Relaxed structures from a DFT study of an O vacancy near the interface of amorphous ZrO2 on amorphous SiO2

They can include metastable forms and reference structures, such as a clean host or a free molecule. Learned potentials proposed many of the starting structures, and made any amorphous part.

A reaction's end (HO149Si35Zr40, charge +1), relaxed in r2SCAN:
225
Lattice="11 0 0 0 11 0 0 0 24.5741" pbc="T T T"
O 7.04 3.727 0.09
Zr 8.046 7.387 0.062
Si 8.005 2.406 0.184
Zr 3.27 10.781 0.243
O 1.218 3.31 0.548
O 0.751 8.692 0.456
O 7.053 1.277 0.928
Zr 4.337 7.596 0.923
O 9.321 2.842 1.067
Zr 10.634 4.694 1.14
O 6.253 8.007 1.24
Zr 10.783 10.334 1.249
O 1.583 0.298 1.296
O 8.733 5.87 1.418
O 9.039 8.748 1.37
Zr 7.268 10.11 1.48
O 3.973 0.877 1.883
O 9.078 0.174 2.004
O 3.321 9.234 1.974
Zr 2.261 2.178 2.082
O 0.631 5.976 2.315
O 4.199 3.355 2.493
O 3.457 6.698 2.529
Zr 5.691 1.959 2.723
O 5.835 10.8 2.948
O 0.268 1.7 2.99
O 7.408 3.03 2.982
O 0.216 9.155 2.961
Zr 9.299 1.951 3.11
Zr 7.862 5.018 3.093
O 9.824 4.205 3.223
Zr 1.705 7.728 3.256
O 7.554 9.151 3.302
O 1.761 3.682 3.445
Zr 9.357 8.292 3.397
Zr 3.715 10.49 3.549
O 5.922 5.451 3.639
Zr 3.878 5.012 3.703
O 2.61 1.101 3.979
O 8.317 6.649 4.268
O 8.202 0.634 4.373
Zr 0.37 5.095 4.37
O 10.929 7.195 4.491
O 2.674 8.857 4.623
O 5.399 1.712 4.681
O 2.189 6.062 4.689
Zr 6.717 10.12 4.881
Zr 1.163 2.086 5.03
O 10.005 2.4 5.223
O 9.242 9.114 5.328
O 4.711 10.196 5.264
O 3.858 3.887 5.429
O 7.596 4.4 5.476
O 6.185 8.187 5.497
O 0.303 0.22 5.553
Zr 6.527 6.208 5.628
O 4.473 6.306 5.663
O 1.232 3.946 5.898
Zr 9.24 0.414 6.087
O 10.16 5.37 6.073
Zr 4.168 8.386 6.232
Zr 9.843 7.386 6.298
Zr 4.459 2.173 6.4
Zr 9.048 3.682 6.589
O 2.414 1.613 6.706
Zr 2.753 5.188 6.708
O 7.345 10.669 6.753
O 8.052 6.727 7.081
Zr 0.996 10.142 7.054
O 8.402 1.869 7.21
O 0.48 8.12 7.264
O 2.886 9.693 7.411
O 4.901 0.546 7.64
O 3.208 7.02 7.647
O 5.913 2.866 7.698
O 9.987 10.393 7.735
O 5.128 8.746 7.996
O 3.384 3.671 8.068
O 1.189 5.577 8.118
O 0.088 2.994 8.229
O 5.75 5.696 8.216
Zr 6.814 0.982 8.297
O 8.842 4.212 8.58
O 1.15 0.295 8.709
Zr 1.868 2.216 8.69
Zr 7.742 5.945 8.96
Zr 1.653 7.443 8.983
Zr 4.038 10.358 9.077
Zr 5.086 3.951 9.387
Zr 10.86 4.646 9.41
Zr 4.853 7.316 9.386
O 9.663 6.472 9.572
O 8.495 1.146 9.698
O 3.43 1.29 9.731
O 6.939 7.616 9.729
O 6.16 10.431 9.695
Zr 10.272 10.846 9.704
O 3.205 8.537 9.818
O 0.403 8.905 9.88
O 3.712 5.785 10.082
O 6.022 2.187 10.2
O 6.883 4.612 10.315
O 1.398 3.58 10.493
O 1.02 6.27 10.634
O 9.084 9.466 10.628
Zr 8.025 2.89 10.656
Zr 7.146 9.208 10.919
O 0.039 1.064 11.017
O 9.819 3.809 11.089
Zr 10.266 7.729 11.088
O 4.03 3.644 11.211
O 5.227 8.201 11.441
O 4.086 10.535 11.515
Zr 4.237 1.665 11.628
Zr 2.569 5.069 11.634
Zr 0.206 2.652 12.122
O 8.378 7.569 12.155
Si 4.3 9.179 12.366
O 2.393 1.9 12.533
O 8.143 2.19 12.521
O 7.245 10.686 12.553
O 0.201 7.604 12.787
H 6.443 10.258 13.045
O 5.601 1.631 13.083
O 3.001 8.625 13.145
O 0.993 4.334 13.244
O 3.407 5.889 13.246
Si 7.136 1.204 13.286
O 5.381 9.524 13.605
Si 8.124 7.382 13.761
O 0.301 1.764 13.921
Si 1.858 1.374 14
O 2.069 10.804 14.096
O 7.833 5.829 14.183
Si 10.973 7.565 14.377
O 9.646 4.05 14.51
Si 6.272 8.465 14.544
Si 2.355 9.291 14.495
Si 4.224 5.964 14.628
O 9.408 7.934 14.616
Si 0.214 4.545 14.691
O 5.276 7.212 14.713
O 7.487 0.925 14.826
O 4.971 4.531 14.794
O 0.298 6.124 14.988
O 0.995 8.625 15.022
O 2.761 2.131 15.085
Si 8.387 4.759 15.275
O 3.428 9.246 15.698
O 6.935 9.454 15.668
O 7.187 3.804 15.844
O 3.391 6.197 16.017
Si 7.658 10.884 16.046
O 0.711 3.841 16.05
Si 5.58 3.859 16.144
O 4.942 2.392 16.451
O 9.223 10.899 16.472
Si 3.386 1.949 16.565
O 9.026 5.505 16.555
O 3.06 0.453 17.046
O 0.329 1.404 17.086
Si 3.386 9.891 17.181
O 6.893 0.364 17.38
Si 0.919 2.915 17.352
O 5.091 4.779 17.409
Si 4.185 6.141 17.444
O 2.526 2.879 17.579
Si 10.022 0.64 17.682
O 5.276 7.324 17.675
O 4.81 9.858 17.854
Si 8.901 5.726 18.142
O 2.414 9.006 18.111
Si 6.173 10.389 18.434
O 9.178 1.796 18.472
O 7.584 6.535 18.457
O 3.101 6.414 18.618
O 0.198 3.454 18.705
O 10.17 6.566 18.663
Si 6.415 7.526 18.815
O 7.006 9.036 18.761
O 10.347 10.53 18.813
O 8.734 4.326 18.916
Si 2.596 7.848 19.237
Si 9.71 3.108 19.272
O 5.915 0.218 19.777
O 1.18 7.629 19.908
Si 10.647 7.228 20.05
O 5.885 7.141 20.299
Si 9.851 10.182 20.318
O 3.614 8.382 20.398
O 9.83 8.574 20.451
O 8.379 10.748 20.673
Si 6.984 0.519 20.932
O 9.666 2.904 20.892
O 7.197 2.106 20.995
O 10.479 6.145 21.256
Si 4.698 7.581 21.304
O 10.895 10.903 21.334
Si 8.342 2.878 21.83
O 3.928 6.306 21.933
O 7.783 4.346 22.206
O 6.294 0.041 22.308
O 5.372 8.543 22.448
O 1.064 7.515 22.734
Si 0.42 0.352 22.781
O 0.992 1.886 22.778
Si 10.691 6.592 22.8
O 5.178 4.224 22.891
O 2.579 4.128 22.958
Si 3.859 5.153 23.082
O 1.711 10.297 23.12
O 8.532 2.081 23.247
Si 6.095 9.761 23.237
O 9.448 7.475 23.285
Si 6.667 4.64 23.353
Si 1.963 2.822 23.7
O 6.733 6.184 23.748
Si 1.596 8.683 23.681
O 10.813 5.377 23.874
O 10.407 0.062 23.978
O 7.49 9.372 23.971
O 3.173 8.637 24.067
O 3.09 1.815 24.308
O 3.894 5.915 24.507
O 5.246 10.23 24.562

A reaction's end (HO149Si35Zr40, charge +1), relaxed in r2SCAN:
225
Lattice="11 0 0 0 11 0 0 0 24.5741" pbc="T T T"
O 7.02 3.731 0.059
Zr 8.03 7.39 0.062
Si 7.989 2.415 0.164
Zr 3.253 10.793 0.235
O 0.721 8.698 0.442
O 1.198 3.31 0.54
O 7.04 1.288 0.914
Zr 4.319 7.608 0.918
O 9.305 2.85 1.046
Zr 10.62 4.702 1.14
O 6.238 8.014 1.228
Zr 10.766 10.342 1.239
O 1.564 0.31 1.277
O 8.718 5.872 1.409
O 9.026 8.752 1.368
Zr 7.259 10.122 1.48
O 3.955 0.892 1.874
O 9.064 0.184 1.994
O 3.308 9.248 1.965
Zr 2.244 2.186 2.078
O 0.622 5.982 2.312
O 4.186 3.37 2.486
O 3.447 6.712 2.524
Zr 5.678 1.973 2.707
O 5.822 10.816 2.94
O 0.254 1.699 2.982
O 7.396 3.043 2.967
O 0.211 9.17 2.951
Zr 9.288 1.963 3.103
Zr 7.854 5.029 3.096
O 9.816 4.212 3.215
Zr 1.696 7.741 3.257
O 7.545 9.17 3.303
O 1.739 3.682 3.442
Zr 9.35 8.311 3.401
Zr 3.706 10.5 3.545
O 5.918 5.473 3.629
Zr 3.885 5.03 3.698
O 2.597 1.108 3.969
O 8.314 6.667 4.262
O 8.201 0.651 4.369
Zr 0.365 5.104 4.367
O 10.929 7.21 4.487
O 2.677 8.865 4.615
O 5.402 1.726 4.669
O 2.188 6.069 4.683
Zr 6.706 10.147 4.879
Zr 1.155 2.097 5.024
O 10.003 2.417 5.218
O 9.244 9.13 5.327
O 4.7 10.219 5.265
O 3.856 3.897 5.416
O 7.592 4.421 5.462
O 6.181 8.212 5.488
O 0.305 0.234 5.562
Zr 6.534 6.235 5.631
O 4.48 6.32 5.654
O 1.231 3.954 5.898
Zr 9.239 0.431 6.088
O 10.16 5.387 6.066
Zr 4.17 8.402 6.235
Zr 9.849 7.405 6.301
Zr 4.474 2.191 6.393
Zr 9.038 3.703 6.588
O 2.421 1.623 6.696
Zr 2.759 5.201 6.697
O 7.339 10.695 6.746
O 8.054 6.762 7.077
Zr 0.99 10.17 7.077
O 8.415 1.885 7.221
O 0.485 8.137 7.27
O 2.877 9.696 7.431
O 4.899 0.57 7.636
O 3.218 7.028 7.629
O 5.928 2.888 7.686
O 9.983 10.405 7.732
O 5.141 8.759 7.991
O 3.407 3.692 8.058
O 1.209 5.581 8.121
O 0.098 3.001 8.246
O 5.769 5.717 8.216
Zr 6.812 1.003 8.301
O 8.872 4.263 8.556
O 1.124 0.337 8.726
Zr 1.895 2.237 8.658
Zr 7.741 5.985 8.968
Zr 1.69 7.462 8.963
Zr 4.045 10.372 9.088
Zr 5.111 3.973 9.388
Zr 10.866 4.652 9.404
Zr 4.905 7.352 9.41
O 9.697 6.494 9.546
O 8.492 1.149 9.711
O 3.426 1.31 9.718
O 6.133 10.469 9.696
Zr 10.245 10.865 9.711
O 6.947 7.609 9.783
O 3.237 8.537 9.819
O 0.464 8.929 9.893
O 3.755 5.802 10.093
O 6.019 2.204 10.188
O 6.905 4.619 10.316
O 1.419 3.592 10.51
O 9.086 9.385 10.477
O 1.054 6.293 10.627
Zr 8.016 2.879 10.713
Zr 10.298 7.738 11.02
Zr 7.147 9.326 10.996
O 10.983 1.014 11.112
O 9.835 3.797 11.09
O 4.048 3.66 11.227
O 5.252 8.253 11.477
O 4.035 10.549 11.485
Zr 4.245 1.662 11.619
Zr 2.604 5.092 11.614
Zr 0.243 2.654 12.107
O 8.429 7.576 12.125
Si 4.32 9.241 12.39
O 7.477 10.636 12.454
O 2.398 1.897 12.556
O 8.056 2.208 12.553
O 0.118 7.478 12.812
O 5.599 1.47 13.029
O 2.984 8.666 13.127
Si 7.144 1.026 13.215
O 0.945 4.352 13.303
O 3.389 5.904 13.275
Si 8.013 7.352 13.645
O 5.328 9.597 13.649
Si 1.852 1.389 14.022
O 0.308 1.821 13.951
O 7.867 5.817 14.118
O 2.002 10.811 14.157
Si 0.067 7.479 14.379
Si 6.241 8.532 14.463
Si 2.366 9.305 14.491
Si 4.242 5.988 14.634
O 9.413 7.966 14.635
O 9.621 4.05 14.69
O 5.319 7.218 14.678
O 7.484 0.867 14.792
Si 0.205 4.493 14.76
O 4.978 4.548 14.811
O 1.01 8.588 15.013
O 2.778 2.11 15.113
O 0.244 6.089 15.109
Si 8.344 4.817 15.321
H 9.142 8.295 15.509
O 7.063 9.358 15.631
O 3.413 9.222 15.71
O 7.18 3.843 15.89
O 3.451 6.245 16.046
Si 7.666 10.854 16.009
O 0.74 3.812 16.117
Si 5.571 3.854 16.157
O 4.984 2.367 16.428
O 8.799 5.782 16.55
O 9.234 10.824 16.461
Si 3.436 1.922 16.573
O 3.176 0.427 17.079
O 0.365 1.332 17.078
Si 3.416 9.856 17.196
O 6.865 0.297 17.331
Si 0.964 2.838 17.384
O 5.044 4.713 17.443
Si 4.26 6.144 17.463
O 2.568 2.819 17.607
O 5.482 7.199 17.647
Si 10.053 0.567 17.668
O 4.845 9.696 17.853
O 2.398 9.038 18.137
Si 8.902 5.733 18.165
Si 6.197 10.306 18.406
O 9.201 1.705 18.465
O 3.214 6.5 18.644
O 10.229 6.515 18.634
O 8.808 4.225 18.688
O 7.091 8.988 18.727
O 0.255 3.331 18.756
O 7.681 6.465 18.849
O 10.368 10.45 18.792
Si 6.481 7.49 18.89
Si 9.729 3.037 19.234
Si 2.607 7.887 19.268
O 5.924 0.142 19.74
O 1.193 7.579 19.897
Si 10.661 7.188 20.041
O 5.81 7.222 20.329
Si 9.858 10.142 20.306
O 9.841 8.534 20.436
O 3.554 8.457 20.468
O 8.382 10.71 20.648
Si 6.982 0.475 20.901
O 7.179 2.065 20.949
O 9.614 2.924 20.852
O 10.475 6.118 21.252
O 10.886 10.892 21.315
Si 4.635 7.627 21.351
Si 8.294 2.869 21.797
O 3.871 6.33 21.94
O 7.719 4.333 22.155
O 6.286 0.017 22.278
O 5.335 8.544 22.508
O 1.036 7.53 22.718
Si 0.4 0.354 22.768
O 0.965 1.89 22.763
Si 10.671 6.594 22.795
O 5.14 4.244 22.877
O 2.544 4.138 22.951
Si 3.819 5.167 23.082
O 1.692 10.304 23.107
O 8.503 2.087 23.218
Si 6.635 4.647 23.329
O 9.418 7.471 23.264
Si 6.084 9.772 23.252
Si 1.937 2.825 23.689
O 6.725 6.188 23.728
Si 1.572 8.693 23.672
O 10.8 5.388 23.874
O 10.383 0.063 23.96
O 7.482 9.385 23.974
O 3.147 8.648 24.064
O 3.072 1.82 24.283
O 3.868 5.923 24.508
O 5.237 10.262 24.566

A reaction's end (HO149Si35Zr40, charge +1), relaxed in r2SCAN:
225
Lattice="11 0 0 0 11 0 0 0 24.5741" pbc="T T T"
O 7.046 3.729 0.092
Zr 8.06 7.383 0.081
Si 8.011 2.408 0.191
Zr 3.288 10.787 0.234
O 1.237 3.31 0.546
O 0.761 8.708 0.466
O 7.055 1.278 0.924
Zr 4.347 7.601 0.923
O 9.328 2.841 1.072
Zr 10.645 4.681 1.153
O 6.266 8.006 1.238
O 1.606 0.3 1.282
Zr 10.798 10.352 1.275
O 8.745 5.877 1.446
O 9.053 8.751 1.37
Zr 7.276 10.106 1.48
O 3.987 0.878 1.877
O 9.072 0.171 2.005
O 3.336 9.233 1.968
Zr 2.271 2.171 2.081
O 0.647 5.961 2.315
O 4.203 3.356 2.498
O 3.469 6.695 2.524
Zr 5.697 1.956 2.719
O 5.845 10.791 2.944
O 0.262 1.653 2.971
O 7.412 3.028 2.983
O 0.225 9.151 2.968
Zr 9.299 1.941 3.116
Zr 7.875 5.013 3.124
O 9.836 4.192 3.23
Zr 1.71 7.716 3.258
O 7.557 9.131 3.296
O 1.733 3.647 3.443
Zr 9.365 8.279 3.394
Zr 3.728 10.481 3.546
O 5.938 5.457 3.647
Zr 3.91 5.02 3.708
O 2.611 1.084 3.966
O 8.337 6.644 4.301
O 8.202 0.621 4.373
Zr 0.381 5.08 4.377
O 10.941 7.181 4.485
O 2.685 8.843 4.619
O 5.402 1.697 4.672
O 2.204 6.044 4.682
Zr 6.724 10.1 4.876
Zr 1.163 2.065 5.019
O 10.012 2.379 5.216
O 9.247 9.106 5.316
O 4.719 10.18 5.263
O 3.866 3.868 5.416
O 7.611 4.393 5.471
O 6.191 8.17 5.496
O 0.309 0.198 5.552
Zr 6.541 6.196 5.666
O 4.486 6.286 5.662
O 1.242 3.925 5.897
Zr 9.245 0.392 6.083
O 10.169 5.355 6.078
Zr 4.174 8.368 6.233
Zr 9.837 7.37 6.292
Zr 4.47 2.158 6.394
Zr 9.056 3.66 6.597
O 2.423 1.592 6.685
Zr 2.765 5.165 6.702
O 7.345 10.648 6.748
O 8.058 6.734 7.103
Zr 0.99 10.111 7.052
O 8.413 1.845 7.214
O 0.487 8.083 7.254
O 2.882 9.666 7.421
O 4.9 0.528 7.635
O 3.207 7.001 7.622
O 5.929 2.848 7.681
O 9.979 10.341 7.716
O 5.14 8.717 7.997
O 3.403 3.646 8.051
O 1.21 5.537 8.128
O 0.078 2.971 8.204
O 5.769 5.684 8.208
Zr 6.811 0.952 8.292
Zr 1.87 2.193 8.645
O 8.851 4.214 8.561
O 1.113 0.293 8.688
Zr 7.745 5.949 8.99
Zr 1.677 7.417 8.963
Zr 4.038 10.332 9.082
Zr 5.107 3.933 9.371
Zr 10.846 4.614 9.39
Zr 4.89 7.312 9.414
O 9.685 6.441 9.572
O 8.485 1.094 9.7
O 3.406 1.26 9.704
O 6.13 10.423 9.71
Zr 10.245 10.8 9.69
O 6.931 7.565 9.811
O 3.226 8.501 9.818
O 0.441 8.884 9.863
O 3.726 5.765 10.065
O 6.008 2.158 10.177
O 6.893 4.575 10.318
O 1.402 3.541 10.468
O 9.077 9.358 10.517
O 1.035 6.244 10.632
Zr 8.007 2.828 10.689
Zr 7.138 9.275 11.007
O 0.012 0.974 11.054
O 9.822 3.741 11.071
Zr 10.299 7.712 11.06
O 4.038 3.621 11.196
O 5.232 8.211 11.497
O 4.015 10.509 11.492
Zr 4.236 1.624 11.595
Zr 2.56 5.028 11.57
Zr 0.224 2.595 12.084
O 8.442 7.514 12.178
Si 4.284 9.195 12.392
O 2.393 1.894 12.526
O 8.058 2.129 12.521
O 7.419 10.552 12.526
O 0.217 7.663 12.788
O 5.585 1.444 13.018
Si 7.124 0.99 13.222
O 0.966 4.328 13.207
O 3.378 5.895 13.213
O 2.975 8.621 13.166
O 5.261 9.535 13.685
Si 8.194 7.477 13.766
O 0.308 1.773 13.923
Si 1.868 1.394 14.002
O 2.107 10.832 14.148
O 7.709 5.966 14.342
O 9.584 4.176 14.438
Si 0.025 7.588 14.374
Si 6.343 8.649 14.456
Si 2.374 9.31 14.52
Si 0.19 4.566 14.638
Si 4.146 5.916 14.59
H 6.299 6.429 14.555
O 5.482 7.052 14.627
O 9.457 7.939 14.665
O 7.455 0.904 14.806
O 4.93 4.518 14.798
O 0.349 6.136 14.963
O 2.768 2.183 15.073
O 1.015 8.647 15.058
Si 8.374 4.801 15.322
O 3.439 9.239 15.738
O 6.955 9.466 15.709
O 7.157 3.865 15.874
O 0.635 3.831 16.003
O 3.41 6.312 15.97
Si 7.649 10.927 16.057
Si 5.55 3.874 16.17
O 4.92 2.419 16.493
O 9.208 10.934 16.496
Si 3.355 1.983 16.563
O 9.081 5.477 16.593
O 3.033 0.485 17.033
O 0.312 1.425 17.106
Si 3.371 9.929 17.201
Si 0.875 2.949 17.33
O 6.866 0.408 17.38
O 5.043 4.837 17.39
Si 4.176 6.219 17.423
O 2.485 2.929 17.553
O 5.279 7.385 17.631
Si 10.006 0.667 17.707
O 4.781 9.912 17.904
O 2.384 9.069 18.139
Si 8.899 5.75 18.171
O 7.571 6.579 18.378
Si 6.161 10.437 18.449
O 9.159 1.832 18.484
O 3.081 6.481 18.578
O 0.157 3.514 18.674
O 10.157 6.596 18.695
Si 6.416 7.571 18.785
O 7.002 9.08 18.752
O 10.332 10.557 18.835
O 8.698 4.366 18.966
Si 2.58 7.898 19.247
Si 9.69 3.144 19.284
O 5.919 0.259 19.795
O 1.176 7.652 19.927
Si 10.644 7.251 20.082
O 5.879 7.156 20.255
Si 9.847 10.204 20.342
O 3.617 8.4 20.399
O 9.824 8.595 20.475
O 8.374 10.766 20.692
O 9.678 2.924 20.9
Si 6.986 0.546 20.956
O 7.208 2.131 21.012
O 10.485 6.156 21.272
Si 4.709 7.591 21.291
O 10.893 10.922 21.351
Si 8.358 2.897 21.846
O 3.947 6.308 21.913
O 7.803 4.364 22.22
O 6.295 0.057 22.325
O 5.396 8.551 22.424
Si 0.428 0.362 22.799
O 1.003 1.894 22.781
Si 10.7 6.593 22.822
O 1.073 7.513 22.751
O 2.592 4.134 22.949
O 5.193 4.232 22.884
Si 3.871 5.161 23.073
O 1.717 10.3 23.118
Si 6.112 9.76 23.238
O 8.546 2.088 23.253
O 9.457 7.478 23.298
Si 6.676 4.65 23.361
Si 1.981 2.827 23.697
Si 1.603 8.69 23.691
O 6.738 6.192 23.756
O 10.815 5.371 23.885
O 10.42 0.074 23.998
O 7.506 9.368 23.966
O 3.184 8.643 24.06
O 3.112 1.817 24.29
O 3.901 5.928 24.492
O 5.26 10.216 24.565

A reaction's end (HO149Si35Zr40, charge +1), relaxed in r2SCAN:
225
Lattice="11 0 0 0 11 0 0 0 24.5741" pbc="T T T"
O 7.043 3.723 0.094
Zr 8.059 7.378 0.091
Si 8.007 2.403 0.196
Zr 3.286 10.785 0.236
O 0.763 8.707 0.478
O 1.234 3.304 0.551
O 7.05 1.274 0.931
Zr 4.347 7.603 0.919
O 9.324 2.835 1.077
Zr 10.642 4.676 1.16
O 6.267 8.001 1.246
O 1.604 0.301 1.285
Zr 10.795 10.354 1.282
O 9.051 8.749 1.381
O 8.743 5.872 1.456
Zr 7.273 10.102 1.485
O 3.985 0.879 1.88
O 9.066 0.169 2.012
O 3.337 9.237 1.965
Zr 2.267 2.169 2.086
O 0.646 5.96 2.318
O 4.2 3.36 2.5
O 3.468 6.699 2.519
Zr 5.694 1.958 2.718
O 5.843 10.793 2.949
O 0.255 1.642 2.978
O 7.41 3.031 2.988
O 0.225 9.158 2.976
Zr 9.295 1.94 3.124
Zr 7.877 5.015 3.139
O 9.836 4.189 3.238
Zr 1.708 7.718 3.254
O 7.555 9.133 3.307
O 1.719 3.641 3.445
Zr 9.366 8.287 3.408
Zr 3.728 10.481 3.547
Zr 3.918 5.029 3.704
O 5.941 5.464 3.656
O 2.608 1.083 3.973
O 8.341 6.65 4.315
O 8.202 0.624 4.384
Zr 0.382 5.083 4.379
O 10.942 7.184 4.489
O 2.696 8.836 4.611
O 5.4 1.702 4.672
O 2.207 6.047 4.678
Zr 6.722 10.106 4.883
Zr 1.159 2.067 5.024
O 10.01 2.381 5.226
O 9.25 9.112 5.332
O 4.718 10.184 5.265
O 3.863 3.877 5.41
O 7.617 4.399 5.478
O 6.193 8.174 5.508
O 0.305 0.201 5.573
Zr 6.545 6.201 5.683
O 4.489 6.291 5.666
O 1.244 3.929 5.898
Zr 9.241 0.398 6.097
O 10.175 5.359 6.086
Zr 4.175 8.372 6.229
Zr 9.84 7.371 6.302
Zr 4.465 2.17 6.389
Zr 9.062 3.67 6.609
O 2.42 1.604 6.691
Zr 2.767 5.174 6.696
O 7.343 10.66 6.756
O 8.061 6.738 7.116
Zr 0.975 10.12 7.079
O 8.416 1.855 7.229
O 0.492 8.088 7.255
O 2.872 9.669 7.417
O 4.897 0.541 7.621
O 3.219 7.008 7.627
O 5.926 2.867 7.674
O 9.97 10.354 7.746
O 3.407 3.667 8.048
O 5.134 8.738 7.997
O 1.224 5.543 8.133
O 0.074 2.987 8.2
O 5.784 5.705 8.214
Zr 6.803 0.983 8.287
Zr 1.87 2.215 8.646
O 8.85 4.223 8.571
O 1.121 0.307 8.712
Zr 7.763 5.966 9.014
Zr 1.688 7.421 8.959
Zr 4.01 10.356 9.064
Zr 5.112 3.957 9.37
Zr 10.853 4.623 9.392
Zr 4.896 7.333 9.414
O 9.721 6.465 9.526
O 8.47 1.077 9.719
O 3.42 1.301 9.686
O 6.106 10.459 9.691
Zr 10.247 10.792 9.723
O 6.934 7.588 9.821
O 3.233 8.512 9.823
O 0.454 8.896 9.851
O 3.743 5.787 10.076
O 6.014 2.179 10.17
O 6.9 4.586 10.323
O 1.408 3.558 10.472
O 1.049 6.263 10.644
O 9.102 9.343 10.604
Zr 8.01 2.832 10.701
Zr 7.12 9.334 10.957
O 10.994 0.996 11.065
O 9.822 3.759 11.077
Zr 10.344 7.694 11.062
O 4.044 3.643 11.198
O 5.256 8.287 11.524
O 3.969 10.545 11.458
Zr 4.231 1.652 11.589
Zr 2.591 5.056 11.607
Zr 0.232 2.622 12.087
O 8.528 7.267 12.141
Si 4.26 9.257 12.38
O 2.393 1.898 12.529
O 8.05 2.137 12.535
O 7.388 10.573 12.48
O 0.246 7.698 12.804
O 5.575 1.472 13.012
Si 7.105 0.991 13.212
O 0.978 4.342 13.221
O 3.443 5.888 13.224
O 2.967 8.642 13.155
Si 8.308 7.226 13.709
H 7.183 8.282 13.678
O 5.197 9.702 13.688
O 0.307 1.787 13.922
Si 1.863 1.399 14.004
O 2.086 10.833 14.162
O 7.729 5.894 14.376
Si 0.03 7.593 14.383
O 9.604 4.129 14.469
Si 2.367 9.312 14.519
Si 4.253 5.976 14.599
O 9.433 7.917 14.63
Si 5.974 8.684 14.629
Si 0.199 4.557 14.658
O 5.333 7.236 14.661
O 7.434 0.835 14.791
O 5.021 4.563 14.806
O 0.323 6.136 14.968
O 2.761 2.181 15.079
O 1.015 8.647 15.084
Si 8.381 4.745 15.355
O 3.456 9.236 15.73
O 6.928 9.385 15.706
O 7.189 3.793 15.922
O 0.662 3.836 16.022
O 3.422 6.244 15.978
Si 7.632 10.871 16.045
Si 5.574 3.874 16.174
O 4.917 2.419 16.477
O 9.186 10.884 16.497
Si 3.358 1.977 16.564
O 9.099 5.435 16.617
O 3.04 0.471 17.025
O 0.287 1.411 17.085
Si 3.361 9.915 17.208
Si 0.872 2.926 17.335
O 6.837 0.358 17.354
O 5.066 4.807 17.42
Si 4.176 6.177 17.426
O 2.478 2.893 17.573
O 5.269 7.36 17.646
Si 9.987 0.647 17.697
O 4.768 9.881 17.914
O 2.372 9.041 18.128
Si 8.901 5.725 18.187
O 7.576 6.562 18.384
O 9.136 1.811 18.471
Si 6.15 10.408 18.454
O 3.079 6.452 18.582
O 0.146 3.477 18.681
O 10.158 6.577 18.707
Si 6.412 7.542 18.792
O 6.992 9.056 18.76
O 10.328 10.55 18.833
O 8.693 4.348 18.992
Si 2.582 7.871 19.242
Si 9.677 3.114 19.287
O 5.919 0.252 19.787
O 1.18 7.636 19.933
Si 10.647 7.239 20.089
O 5.884 7.133 20.268
Si 9.846 10.195 20.343
O 3.623 8.386 20.387
O 9.829 8.587 20.476
O 8.37 10.755 20.69
O 9.671 2.885 20.901
Si 6.981 0.532 20.955
O 7.196 2.118 21.019
O 10.483 6.149 21.284
Si 4.707 7.577 21.291
O 10.889 10.916 21.353
Si 8.352 2.879 21.85
O 3.936 6.301 21.915
O 7.804 4.35 22.221
O 6.287 0.038 22.32
O 5.39 8.537 22.429
Si 0.422 0.357 22.801
O 0.997 1.889 22.785
Si 10.697 6.589 22.832
O 1.069 7.51 22.761
O 5.192 4.231 22.885
O 2.59 4.129 22.955
Si 3.869 5.156 23.076
O 1.711 10.297 23.122
Si 6.108 9.746 23.24
O 8.54 2.075 23.26
O 9.457 7.478 23.308
Si 6.678 4.643 23.361
Si 1.977 2.822 23.7
Si 1.599 8.689 23.698
O 6.745 6.185 23.756
O 10.811 5.367 23.894
O 10.415 0.068 24.002
O 7.503 9.36 23.971
O 3.181 8.642 24.061
O 3.11 1.813 24.29
O 3.905 5.926 24.493
O 5.257 10.205 24.567
